Relaxed structures from a DFT study of an adlayer of SiH on Co/Si-terminated CoSi2(110)

They can include metastable forms and reference structures, such as a clean host or a free molecule. Learned potentials proposed many of the starting structures, and made any amorphous part.

A slab (Co30H6Si66), relaxed in rev-vdW-DF2 with the first 54 atoms held:
102
Lattice="11.3475 0 0 -3.7825 10.6985 0 0 0 25" pbc="T T F"
Co 0 0 6
Si 6.935 0.446 6
Si 9.456 1.337 6
Co 5.043 1.783 6
Si 0.63 2.229 6
Si 3.152 3.12 6
Co -1.261 3.566 6
Si 5.674 4.012 6
Si 8.195 4.904 6
Co 3.783 5.349 6
Si -0.63 5.795 6
Si 1.891 6.687 6
Co -2.522 7.132 6
Si 4.413 7.578 6
Si 6.935 8.47 6
Co 2.522 8.915 6
Si -1.891 9.361 6
Si 0.63 10.253 6
Si 1.261 0.446 7.891
Co 8.195 0.892 7.891
Si 3.783 1.337 7.891
Si 6.304 2.229 7.891
Co 1.891 2.675 7.891
Si 8.826 3.12 7.891
Si 0 4.012 7.891
Co 6.935 4.458 7.891
Si 2.522 4.904 7.891
Si 5.043 5.795 7.891
Co 0.63 6.241 7.891
Si 7.565 6.687 7.891
Si -1.261 7.578 7.891
Co 5.674 8.024 7.891
Si 1.261 8.47 7.891
Si 3.782 9.361 7.891
Co -0.63 9.807 7.891
Si 6.304 10.253 7.891
Co 0 0 9.783
Si 6.935 0.446 9.783
Si 9.456 1.337 9.783
Co 5.043 1.783 9.783
Si 0.63 2.229 9.783
Si 3.152 3.12 9.783
Co -1.261 3.566 9.783
Si 5.674 4.012 9.783
Si 8.195 4.904 9.783
Co 3.783 5.349 9.783
Si -0.63 5.795 9.783
Si 1.891 6.687 9.783
Co -2.522 7.132 9.783
Si 4.413 7.578 9.783
Si 6.935 8.47 9.783
Co 2.522 8.915 9.783
Si -1.891 9.361 9.783
Si 0.63 10.253 9.783
Si 1.226 0.439 11.631
Si 3.817 1.344 11.631
Co 1.906 2.618 11.635
Si 0.028 4.01 11.593
Si 2.504 4.871 11.604
Co 0.63 6.241 11.601
Si -1.244 7.61 11.604
Si 1.233 8.472 11.593
Co -0.645 9.864 11.635
Co 8.195 0.892 11.739
Si 6.29 2.236 11.702
Si 8.868 3.139 11.724
Si 3.741 9.343 11.724
Si 6.319 10.246 11.702
Co 6.952 4.487 11.814
Si 4.965 5.767 11.757
Si 7.643 6.715 11.757
Co 5.656 7.995 11.814
Si 6.806 0.377 13.502
Si 9.585 1.406 13.502
Si 0.704 2.248 13.529
Si 3.099 3.042 13.518
Si -0.531 5.839 13.526
Si 1.791 6.643 13.527
Si -1.839 9.44 13.517
Si 0.557 10.233 13.529
Co 0.093 0.018 13.625
Co 4.95 1.765 13.624
Co -1.032 3.649 13.58
Si 5.558 3.98 13.598
Si 8.373 4.929 13.626
Co 3.51 5.201 13.638
Co -2.25 7.281 13.637
Si 4.235 7.553 13.626
Si 7.05 8.502 13.598
Co 2.293 8.832 13.58
Si 1.313 4.445 14.738
Si -0.053 8.037 14.738
Si 5.153 5.942 15.179
Si 7.455 6.538 15.178
Si 1.381 0.7 15.337
Si 3.663 1.083 15.337
H 1.285 4.432 16.239
H -0.026 8.049 16.239
H 4.763 5.857 16.629
H 7.845 6.624 16.628
H 0.792 0.886 16.711
H 4.252 0.898 16.711

A slab (Co30H9Si69), relaxed in rev-vdW-DF2 with the first 54 atoms held:
108
Lattice="11.3475 0 0 -3.7825 10.6985 0 0 0 25" pbc="T T F"
Co 0 0 6
Si 6.935 0.446 6
Si 9.456 1.337 6
Co 5.043 1.783 6
Si 0.63 2.229 6
Si 3.152 3.12 6
Co -1.261 3.566 6
Si 5.674 4.012 6
Si 8.195 4.904 6
Co 3.783 5.349 6
Si -0.63 5.795 6
Si 1.891 6.687 6
Co -2.522 7.132 6
Si 4.413 7.578 6
Si 6.935 8.47 6
Co 2.522 8.915 6
Si -1.891 9.361 6
Si 0.63 10.253 6
Si 1.261 0.446 7.891
Co 8.195 0.892 7.891
Si 3.783 1.337 7.891
Si 6.304 2.229 7.891
Co 1.891 2.675 7.891
Si 8.826 3.12 7.891
Si 0 4.012 7.891
Co 6.935 4.458 7.891
Si 2.522 4.904 7.891
Si 5.043 5.795 7.891
Co 0.63 6.241 7.891
Si 7.565 6.687 7.891
Si -1.261 7.578 7.891
Co 5.674 8.024 7.891
Si 1.261 8.47 7.891
Si 3.782 9.361 7.891
Co -0.63 9.807 7.891
Si 6.304 10.253 7.891
Co 0 0 9.783
Si 6.935 0.446 9.783
Si 9.456 1.337 9.783
Co 5.043 1.783 9.783
Si 0.63 2.229 9.783
Si 3.152 3.12 9.783
Co -1.261 3.566 9.783
Si 5.674 4.012 9.783
Si 8.195 4.904 9.783
Co 3.783 5.349 9.783
Si -0.63 5.795 9.783
Si 1.891 6.687 9.783
Co -2.522 7.132 9.783
Si 4.413 7.578 9.783
Si 6.935 8.47 9.783
Co 2.522 8.915 9.783
Si -1.891 9.361 9.783
Si 0.63 10.253 9.783
Co 6.956 4.404 11.63
Si 5.08 5.81 11.618
Si 7.516 6.687 11.611
Co 5.657 8.056 11.604
Si 1.244 8.464 11.632
Si 3.772 9.366 11.621
Si 6.306 10.266 11.621
Si 1.246 0.477 11.652
Co 8.193 0.891 11.68
Si 3.806 1.338 11.691
Si 6.292 2.188 11.669
Si 8.855 3.1 11.656
Si -0.029 4.011 11.677
Si 2.603 4.953 11.713
Si -1.342 7.547 11.719
Co 1.931 2.731 11.793
Co 0.622 6.233 11.827
Co -0.671 9.786 11.803
Co 11.311 0.013 13.528
Si 6.978 0.342 13.52
Si 9.468 1.299 13.528
Si 5.774 3.993 13.521
Si 8.118 4.867 13.525
Si 4.439 7.724 13.541
Co 2.495 8.913 13.508
Si 0.582 2.221 13.567
Si 3.262 3.225 13.615
Si -0.781 5.803 13.609
Si 2.038 6.689 13.601
Co 8.503 7.05 13.634
Si 6.787 8.571 13.557
Si -2.03 9.271 13.617
Si 0.663 10.288 13.594
Co 5.096 1.851 13.668
Co 10.019 3.558 13.656
Co 4.107 5.462 13.661
Si 6.287 6.342 14.736
Si 1.344 0.516 15.219
Si 3.571 1.238 15.226
Si 0.27 4.005 15.208
Si 2.437 4.944 15.211
Si -1.157 7.629 15.202
Si 1.083 8.394 15.205
Si 6.665 1.877 15.295
Si 8.531 3.224 15.299
H 6.305 6.305 16.24
H -1.568 7.465 16.638
H 1.499 8.53 16.645
H 0.937 0.435 16.665
H 3.943 1.319 16.68
H 6.4 1.33 16.67
H 8.817 3.709 16.696
H -0.038 3.756 16.66
H 2.791 5.109 16.662

A slab (Co30H9Si69), relaxed in rev-vdW-DF2 with the first 54 atoms held:
108
Lattice="11.3475 0 0 -3.7825 10.6985 0 0 0 25" pbc="T T F"
Co 0 0 6
Si 6.935 0.446 6
Si 9.456 1.337 6
Co 5.043 1.783 6
Si 0.63 2.229 6
Si 3.152 3.12 6
Co -1.261 3.566 6
Si 5.674 4.012 6
Si 8.195 4.904 6
Co 3.783 5.349 6
Si -0.63 5.795 6
Si 1.891 6.687 6
Co -2.522 7.132 6
Si 4.413 7.578 6
Si 6.935 8.47 6
Co 2.522 8.915 6
Si -1.891 9.361 6
Si 0.63 10.253 6
Si 1.261 0.446 7.891
Co 8.195 0.892 7.891
Si 3.783 1.337 7.891
Si 6.304 2.229 7.891
Co 1.891 2.675 7.891
Si 8.826 3.12 7.891
Si 0 4.012 7.891
Co 6.935 4.458 7.891
Si 2.522 4.904 7.891
Si 5.043 5.795 7.891
Co 0.63 6.241 7.891
Si 7.565 6.687 7.891
Si -1.261 7.578 7.891
Co 5.674 8.024 7.891
Si 1.261 8.47 7.891
Si 3.782 9.361 7.891
Co -0.63 9.807 7.891
Si 6.304 10.253 7.891
Co 0 0 9.783
Si 6.935 0.446 9.783
Si 9.456 1.337 9.783
Co 5.043 1.783 9.783
Si 0.63 2.229 9.783
Si 3.152 3.12 9.783
Co -1.261 3.566 9.783
Si 5.674 4.012 9.783
Si 8.195 4.904 9.783
Co 3.783 5.349 9.783
Si -0.63 5.795 9.783
Si 1.891 6.687 9.783
Co -2.522 7.132 9.783
Si 4.413 7.578 9.783
Si 6.935 8.47 9.783
Co 2.522 8.915 9.783
Si -1.891 9.361 9.783
Si 0.63 10.253 9.783
Co 8.195 0.892 11.595
Si 6.318 2.235 11.601
Si 8.811 3.115 11.601
Co 6.934 4.458 11.594
Si 5.058 5.801 11.601
Si 7.55 6.681 11.601
Co 5.673 8.024 11.595
Si 3.797 9.367 11.602
Si 6.29 10.247 11.602
Si 1.203 0.43 11.725
Si 3.84 1.355 11.725
Si -0.058 3.996 11.725
Si 2.579 4.921 11.725
Si -1.319 7.562 11.725
Si 1.318 8.487 11.725
Co 1.891 2.675 11.862
Co 0.63 6.241 11.862
Co -0.631 9.808 11.861
Si 7.038 0.486 13.504
Si 9.354 1.298 13.504
Si 5.777 4.052 13.504
Si 8.092 4.864 13.504
Si 4.515 7.619 13.504
Si 6.832 8.43 13.504
Co 5.29 1.874 13.643
Si 0.464 2.17 13.639
Si 3.318 3.182 13.639
Co 9.84 3.476 13.643
Co 4.03 5.441 13.643
Si -0.797 5.736 13.638
Si 2.057 6.748 13.639
Co 8.579 7.042 13.642
Co 2.767 9.007 13.643
Si -2.057 9.301 13.638
Si 0.796 10.315 13.638
Co 7.319 10.608 13.643
Si 7.565 2.675 14.752
Si 6.303 6.241 14.752
Si 5.044 9.808 14.752
Si 1.397 0.496 15.198
Si 3.645 1.29 15.197
Si 0.136 4.062 15.198
Si 2.385 4.857 15.198
Si -1.125 7.628 15.198
Si 1.123 8.423 15.198
H 7.565 2.675 16.253
H 6.304 6.242 16.253
H 5.043 9.808 16.253
H 1.026 0.37 16.651
H 4.016 1.42 16.65
H -0.235 3.935 16.65
H 2.754 4.987 16.651
H -1.497 7.502 16.65
H 1.493 8.553 16.651

A slab (Co30H9Si69), relaxed in rev-vdW-DF2 with the first 54 atoms held:
108
Lattice="11.3475 0 0 -3.7825 10.6985 0 0 0 25" pbc="T T F"
Co 0 0 6
Si 6.935 0.446 6
Si 9.456 1.337 6
Co 5.043 1.783 6
Si 0.63 2.229 6
Si 3.152 3.12 6
Co -1.261 3.566 6
Si 5.674 4.012 6
Si 8.195 4.904 6
Co 3.783 5.349 6
Si -0.63 5.795 6
Si 1.891 6.687 6
Co -2.522 7.132 6
Si 4.413 7.578 6
Si 6.935 8.47 6
Co 2.522 8.915 6
Si -1.891 9.361 6
Si 0.63 10.253 6
Si 1.261 0.446 7.891
Co 8.195 0.892 7.891
Si 3.783 1.337 7.891
Si 6.304 2.229 7.891
Co 1.891 2.675 7.891
Si 8.826 3.12 7.891
Si 0 4.012 7.891
Co 6.935 4.458 7.891
Si 2.522 4.904 7.891
Si 5.043 5.795 7.891
Co 0.63 6.241 7.891
Si 7.565 6.687 7.891
Si -1.261 7.578 7.891
Co 5.674 8.024 7.891
Si 1.261 8.47 7.891
Si 3.782 9.361 7.891
Co -0.63 9.807 7.891
Si 6.304 10.253 7.891
Co 0 0 9.783
Si 6.935 0.446 9.783
Si 9.456 1.337 9.783
Co 5.043 1.783 9.783
Si 0.63 2.229 9.783
Si 3.152 3.12 9.783
Co -1.261 3.566 9.783
Si 5.674 4.012 9.783
Si 8.195 4.904 9.783
Co 3.783 5.349 9.783
Si -0.63 5.795 9.783
Si 1.891 6.687 9.783
Co -2.522 7.132 9.783
Si 4.413 7.578 9.783
Si 6.935 8.47 9.783
Co 2.522 8.915 9.783
Si -1.891 9.361 9.783
Si 0.63 10.253 9.783
Si 1.272 0.461 11.648
Si 3.77 1.321 11.647
Si 6.293 2.215 11.619
Si 8.862 3.111 11.649
Co 6.962 4.4 11.63
Si 5.087 5.81 11.605
Si 7.521 6.671 11.605
Co 5.646 8.082 11.63
Si 3.746 9.37 11.649
Si 6.316 10.268 11.62
Co 1.911 2.723 11.728
Si -0.015 4.005 11.686
Si 2.601 4.946 11.724
Si -1.34 7.535 11.724
Si 1.276 8.477 11.687
Co -0.651 9.759 11.728
Co 8.195 0.891 11.76
Co 0.631 6.241 11.829
Si 6.851 0.416 13.523
Si 9.537 1.365 13.527
Co 5.048 1.811 13.517
Si 0.637 2.166 13.547
Si 5.757 3.978 13.546
Si 8.141 4.807 13.546
Si 4.468 7.675 13.547
Si 6.851 8.504 13.545
Si 0.621 10.317 13.547
Co 7.561 10.672 13.519
Si 3.261 3.197 13.558
Co 10.056 3.602 13.642
Co 4.098 5.481 13.63
Si -0.756 5.806 13.61
Si 2.018 6.674 13.611
Co 8.511 7.001 13.631
Co 2.553 8.875 13.645
Si -2.001 9.284 13.559
Si 6.303 6.24 14.723
Si 6.463 2.117 15.248
Si 0.308 3.997 15.191
Si 2.475 4.893 15.194
Si -1.212 7.58 15.196
Si 0.945 8.501 15.192
Si 6.146 10.352 15.249
Si 8.681 2.826 15.264
Si 3.92 9.668 15.265
H 6.301 6.244 16.227
H 0.021 3.711 16.64
H 2.857 5.003 16.643
H -1.593 7.462 16.645
H 1.225 8.802 16.639
H 5.993 2.005 16.673
H 9.126 2.922 16.698
H 3.469 9.594 16.698
H 6.617 10.449 16.676

A slab (Co30H9Si69), relaxed in rev-vdW-DF2 with the first 54 atoms held:
108
Lattice="11.3475 0 0 -3.7825 10.6985 0 0 0 25" pbc="T T F"
Co 0 0 6
Si 6.935 0.446 6
Si 9.456 1.337 6
Co 5.043 1.783 6
Si 0.63 2.229 6
Si 3.152 3.12 6
Co -1.261 3.566 6
Si 5.674 4.012 6
Si 8.195 4.904 6
Co 3.783 5.349 6
Si -0.63 5.795 6
Si 1.891 6.687 6
Co -2.522 7.132 6
Si 4.413 7.578 6
Si 6.935 8.47 6
Co 2.522 8.915 6
Si -1.891 9.361 6
Si 0.63 10.253 6
Si 1.261 0.446 7.891
Co 8.195 0.892 7.891
Si 3.783 1.337 7.891
Si 6.304 2.229 7.891
Co 1.891 2.675 7.891
Si 8.826 3.12 7.891
Si 0 4.012 7.891
Co 6.935 4.458 7.891
Si 2.522 4.904 7.891
Si 5.043 5.795 7.891
Co 0.63 6.241 7.891
Si 7.565 6.687 7.891
Si -1.261 7.578 7.891
Co 5.674 8.024 7.891
Si 1.261 8.47 7.891
Si 3.782 9.361 7.891
Co -0.63 9.807 7.891
Si 6.304 10.253 7.891
Co 0 0 9.783
Si 6.935 0.446 9.783
Si 9.456 1.337 9.783
Co 5.043 1.783 9.783
Si 0.63 2.229 9.783
Si 3.152 3.12 9.783
Co -1.261 3.566 9.783
Si 5.674 4.012 9.783
Si 8.195 4.904 9.783
Co 3.783 5.349 9.783
Si -0.63 5.795 9.783
Si 1.891 6.687 9.783
Co -2.522 7.132 9.783
Si 4.413 7.578 9.783
Si 6.935 8.47 9.783
Co 2.522 8.915 9.783
Si -1.891 9.361 9.783
Si 0.63 10.253 9.783
Si 1.295 0.455 11.612
Si 3.738 1.321 11.594
Co 1.886 2.732 11.643
Si 8.823 3.113 11.635
Si -0.022 4.014 11.618
Si -1.284 7.562 11.636
Si 6.249 2.191 11.685
Co 6.893 4.415 11.73
Si 2.543 4.931 11.652
Si 5.022 5.786 11.694
Co 0.633 6.247 11.744
Si 7.567 6.658 11.676
Si 1.317 8.464 11.665
Si 3.755 9.367 11.689
Co -0.592 9.755 11.656
Si 6.354 10.312 11.703
Co 8.175 0.887 11.764
Co 5.696 8.062 11.762
Si 0.645 2.283 13.503
Co -1.25 3.538 13.537
Si 8.218 4.854 13.531
Si -0.724 5.747 13.461
Si 4.402 7.545 13.536
Si -1.827 9.311 13.508
Co 0.269 0.075 13.642
Si 6.774 0.546 13.577
Si 9.53 1.366 13.575
Co 4.734 1.672 13.596
Si 3.041 3.149 13.587
Si 5.612 3.829 13.57
Co 3.741 5.381 13.649
Si 1.898 6.692 13.576
Co 8.812 7.146 13.644
Si 6.987 8.569 13.573
Si 0.587 10.156 13.597
Co 2.574 8.844 13.66
Si 2.481 0.9 14.723
Si 5.356 5.535 15.22
Si 7.278 6.829 15.239
Si 3.938 9.802 15.212
Si 6.247 10.238 15.219
Si -0.039 4.272 15.267
Si 2.235 4.807 15.255
Si -0.982 7.268 15.273
Si 1.033 8.432 15.263
H 2.479 0.907 16.228
H 3.497 9.921 16.646
H -0.491 4.217 16.701
H 2.694 4.827 16.687
H 5.068 5.189 16.653
H -1.316 6.943 16.703
H 7.563 7.151 16.68
H 1.354 8.74 16.7
H 6.639 10.37 16.665

A slab (Co30H12Si72), relaxed in rev-vdW-DF2 with the first 54 atoms held:
114
Lattice="11.3475 0 0 -3.7825 10.6985 0 0 0 25" pbc="T T F"
Co 0 0 6
Si 6.935 0.446 6
Si 9.456 1.337 6
Co 5.043 1.783 6
Si 0.63 2.229 6
Si 3.152 3.12 6
Co -1.261 3.566 6
Si 5.674 4.012 6
Si 8.195 4.904 6
Co 3.783 5.349 6
Si -0.63 5.795 6
Si 1.891 6.687 6
Co -2.522 7.132 6
Si 4.413 7.578 6
Si 6.935 8.47 6
Co 2.522 8.915 6
Si -1.891 9.361 6
Si 0.63 10.253 6
Si 1.261 0.446 7.891
Co 8.195 0.892 7.891
Si 3.783 1.337 7.891
Si 6.304 2.229 7.891
Co 1.891 2.675 7.891
Si 8.826 3.12 7.891
Si 0 4.012 7.891
Co 6.935 4.458 7.891
Si 2.522 4.904 7.891
Si 5.043 5.795 7.891
Co 0.63 6.241 7.891
Si 7.565 6.687 7.891
Si -1.261 7.578 7.891
Co 5.674 8.024 7.891
Si 1.261 8.47 7.891
Si 3.782 9.361 7.891
Co -0.63 9.807 7.891
Si 6.304 10.253 7.891
Co 0 0 9.783
Si 6.935 0.446 9.783
Si 9.456 1.337 9.783
Co 5.043 1.783 9.783
Si 0.63 2.229 9.783
Si 3.152 3.12 9.783
Co -1.261 3.566 9.783
Si 5.674 4.012 9.783
Si 8.195 4.904 9.783
Co 3.783 5.349 9.783
Si -0.63 5.795 9.783
Si 1.891 6.687 9.783
Co -2.522 7.132 9.783
Si 4.413 7.578 9.783
Si 6.935 8.47 9.783
Co 2.522 8.915 9.783
Si -1.891 9.361 9.783
Si 0.63 10.253 9.783
Si 1.249 0.448 11.644
Si 3.794 1.335 11.644
Si 6.293 2.231 11.644
Si 8.837 3.119 11.644
Si -0.011 4.014 11.643
Si 2.533 4.902 11.643
Si 5.032 5.797 11.643
Si 7.576 6.684 11.643
Si -1.272 7.58 11.643
Si 1.272 8.467 11.643
Si 3.771 9.363 11.643
Si 6.315 10.251 11.643
Co 8.195 0.892 11.732
Co 1.891 2.675 11.732
Co 6.935 4.458 11.732
Co 0.63 6.241 11.732
Co 5.674 8.024 11.732
Co -0.631 9.807 11.732
Si 6.9 0.452 13.545
Si 9.491 1.331 13.544
Si 0.595 2.235 13.544
Si 3.187 3.115 13.545
Si 5.639 4.018 13.544
Si 8.23 4.898 13.545
Si -0.665 5.801 13.544
Si 1.926 6.681 13.545
Si 4.378 7.584 13.545
Si 6.969 8.464 13.544
Si -1.926 9.367 13.545
Si 0.665 10.246 13.544
Co 0 -0.001 13.588
Co 5.043 1.783 13.588
Co -1.261 3.567 13.588
Co 3.782 5.35 13.587
Co -2.522 7.132 13.587
Co 2.522 8.915 13.587
Si 1.41 0.612 15.211
Si 3.634 1.171 15.211
Si 6.452 2.396 15.211
Si 8.677 2.954 15.211
Si 0.149 4.174 15.211
Si 2.37 4.743 15.21
Si 5.195 5.951 15.21
Si 7.413 6.531 15.21
Si -1.109 7.734 15.21
Si 1.11 8.313 15.21
Si 3.934 9.522 15.21
Si 6.155 10.091 15.211
H 1.005 0.569 16.657
H 4.039 1.212 16.658
H 6.047 2.354 16.658
H 9.082 2.997 16.657
H -0.254 4.128 16.658
H 2.774 4.79 16.657
H 4.793 5.901 16.658
H 7.814 6.582 16.657
H -1.51 7.683 16.657
H 1.511 8.363 16.658
H 3.53 9.475 16.657
H 6.558 10.137 16.658

A slab (Co30H12Si72), relaxed in rev-vdW-DF2 with the first 54 atoms held:
114
Lattice="11.3475 0 0 -3.7825 10.6985 0 0 0 25" pbc="T T F"
Co 0 0 6
Si 6.935 0.446 6
Si 9.456 1.337 6
Co 5.043 1.783 6
Si 0.63 2.229 6
Si 3.152 3.12 6
Co -1.261 3.566 6
Si 5.674 4.012 6
Si 8.195 4.904 6
Co 3.783 5.349 6
Si -0.63 5.795 6
Si 1.891 6.687 6
Co -2.522 7.132 6
Si 4.413 7.578 6
Si 6.935 8.47 6
Co 2.522 8.915 6
Si -1.891 9.361 6
Si 0.63 10.253 6
Si 1.261 0.446 7.891
Co 8.195 0.892 7.891
Si 3.783 1.337 7.891
Si 6.304 2.229 7.891
Co 1.891 2.675 7.891
Si 8.826 3.12 7.891
Si 0 4.012 7.891
Co 6.935 4.458 7.891
Si 2.522 4.904 7.891
Si 5.043 5.795 7.891
Co 0.63 6.241 7.891
Si 7.565 6.687 7.891
Si -1.261 7.578 7.891
Co 5.674 8.024 7.891
Si 1.261 8.47 7.891
Si 3.782 9.361 7.891
Co -0.63 9.807 7.891
Si 6.304 10.253 7.891
Co 0 0 9.783
Si 6.935 0.446 9.783
Si 9.456 1.337 9.783
Co 5.043 1.783 9.783
Si 0.63 2.229 9.783
Si 3.152 3.12 9.783
Co -1.261 3.566 9.783
Si 5.674 4.012 9.783
Si 8.195 4.904 9.783
Co 3.783 5.349 9.783
Si -0.63 5.795 9.783
Si 1.891 6.687 9.783
Co -2.522 7.132 9.783
Si 4.413 7.578 9.783
Si 6.935 8.47 9.783
Co 2.522 8.915 9.783
Si -1.891 9.361 9.783
Si 0.63 10.253 9.783
Si 1.25 0.447 11.647
Si 3.789 1.343 11.647
Si 6.298 2.223 11.646
Si 8.837 3.12 11.646
Si -0.006 4.012 11.638
Si 5.038 5.802 11.635
Si 7.579 6.69 11.645
Si -1.275 7.575 11.645
Si 1.266 8.462 11.635
Si 6.31 10.252 11.638
Co 8.191 0.884 11.74
Co 1.896 2.683 11.74
Co 6.94 4.46 11.724
Si 2.545 4.911 11.652
Co 0.634 6.238 11.729
Co 5.67 8.027 11.729
Si 3.759 9.354 11.651
Co -0.636 9.805 11.724
Si 9.504 1.337 13.527
Si 0.583 2.229 13.529
Si 5.643 4.004 13.511
Si 8.232 4.919 13.536
Si -0.655 5.787 13.529
Si 6.958 8.478 13.531
Si -1.928 9.346 13.537
Si 0.66 10.26 13.512
Si 6.891 0.427 13.554
Co 5.044 1.783 13.612
Si 3.196 3.139 13.555
Co -1.27 3.589 13.596
Co 3.811 5.385 13.59
Si 1.921 6.679 13.557
Co -2.522 7.131 13.604
Si 4.385 7.586 13.557
Co 2.494 8.882 13.589
Co -3.774 10.674 13.595
Si 1.391 0.712 15.217
Si 3.658 1.095 15.233
Si 6.429 2.47 15.233
Si 8.697 2.853 15.218
Si 0.149 4.131 15.217
Si 2.349 4.793 15.197
Si 5.283 5.739 15.222
Si 7.328 6.777 15.225
Si -1.026 7.49 15.225
Si 1.023 8.521 15.221
Si 3.958 9.464 15.197
Si 6.15 10.148 15.217
H 2.727 4.907 16.647
H 3.582 9.34 16.646
H 0.943 0.744 16.651
H 4.092 1.07 16.672
H 5.995 2.494 16.672
H 9.145 2.82 16.652
H -0.226 4.055 16.671
H 4.942 5.487 16.664
H 7.654 7.058 16.666
H -1.353 7.217 16.666
H 1.366 8.768 16.663
H 6.521 10.234 16.671

A slab (Co30H13Si73), relaxed in rev-vdW-DF2 with the first 54 atoms held:
116
Lattice="11.3475 0 0 -3.7825 10.6985 0 0 0 25" pbc="T T F"
Co 0 0 6
Si 6.935 0.446 6
Si 9.456 1.337 6
Co 5.043 1.783 6
Si 0.63 2.229 6
Si 3.152 3.12 6
Co -1.261 3.566 6
Si 5.674 4.012 6
Si 8.195 4.904 6
Co 3.783 5.349 6
Si -0.63 5.795 6
Si 1.891 6.687 6
Co -2.522 7.132 6
Si 4.413 7.578 6
Si 6.935 8.47 6
Co 2.522 8.915 6
Si -1.891 9.361 6
Si 0.63 10.253 6
Si 1.261 0.446 7.891
Co 8.195 0.892 7.891
Si 3.783 1.337 7.891
Si 6.304 2.229 7.891
Co 1.891 2.675 7.891
Si 8.826 3.12 7.891
Si 0 4.012 7.891
Co 6.935 4.458 7.891
Si 2.522 4.904 7.891
Si 5.043 5.795 7.891
Co 0.63 6.241 7.891
Si 7.565 6.687 7.891
Si -1.261 7.578 7.891
Co 5.674 8.024 7.891
Si 1.261 8.47 7.891
Si 3.782 9.361 7.891
Co -0.63 9.807 7.891
Si 6.304 10.253 7.891
Co 0 0 9.783
Si 6.935 0.446 9.783
Si 9.456 1.337 9.783
Co 5.043 1.783 9.783
Si 0.63 2.229 9.783
Si 3.152 3.12 9.783
Co -1.261 3.566 9.783
Si 5.674 4.012 9.783
Si 8.195 4.904 9.783
Co 3.783 5.349 9.783
Si -0.63 5.795 9.783
Si 1.891 6.687 9.783
Co -2.522 7.132 9.783
Si 4.413 7.578 9.783
Si 6.935 8.47 9.783
Co 2.522 8.915 9.783
Si -1.891 9.361 9.783
Si 0.63 10.253 9.783
Si 1.241 0.437 11.629
Si 3.794 1.339 11.605
Si 6.322 2.237 11.629
Si 0.004 4.001 11.638
Si 2.516 4.919 11.65
Si -1.265 7.593 11.635
Co 1.891 2.666 11.713
Si 8.854 3.126 11.667
Si 5.008 5.778 11.669
Co 0.634 6.244 11.681
Si 7.59 6.715 11.665
Si 1.273 8.459 11.662
Si 3.757 9.345 11.668
Co -0.631 9.815 11.714
Si 6.324 10.246 11.655
Co 8.213 0.885 11.751
Co 6.953 4.484 11.765
Co 5.662 8.009 11.776
Si 3.245 3.093 13.414
Si -0.679 5.78 13.395
Si 0.681 10.335 13.431
Si 0.622 2.207 13.499
Si -1.901 9.374 13.505
Co 0.011 0 13.6
Si 6.934 0.401 13.562
Si 9.48 1.363 13.578
Co 5.083 1.8 13.559
Si 5.636 4.026 13.56
Si 8.255 4.939 13.555
Si 4.322 7.531 13.556
Si 6.965 8.473 13.579
Co -1.179 3.579 13.671
Co 3.683 5.321 13.652
Si 1.799 6.656 13.662
Co -2.446 7.182 13.668
Co 2.45 8.877 13.669
Si 1.484 0.509 15.197
Si 3.624 1.349 15.193
Si 6.568 2.195 15.197
Si 8.614 3.249 15.247
Si 5.17 5.942 15.223
Si 7.425 6.504 15.227
Si 6.079 10.214 15.211
Si 2.515 4.3 15.308
Si 0.879 8.913 15.309
Si 3.964 9.292 15.252
Si 0.2 3.843 15.461
Si -1.215 7.817 15.469
Si 0.483 6.187 15.799
H 1.121 0.358 16.647
H 3.989 1.493 16.642
H 6.221 1.949 16.638
H 0.033 3.076 16.746
H 8.899 3.509 16.701
H 3.095 4.157 16.69
H 4.808 5.891 16.682
H 7.798 6.518 16.684
H 3.654 9.097 16.711
H 1.212 9.429 16.684
H 6.456 10.399 16.655
H -1.82 8.319 16.753
H 1.439 6.517 16.93
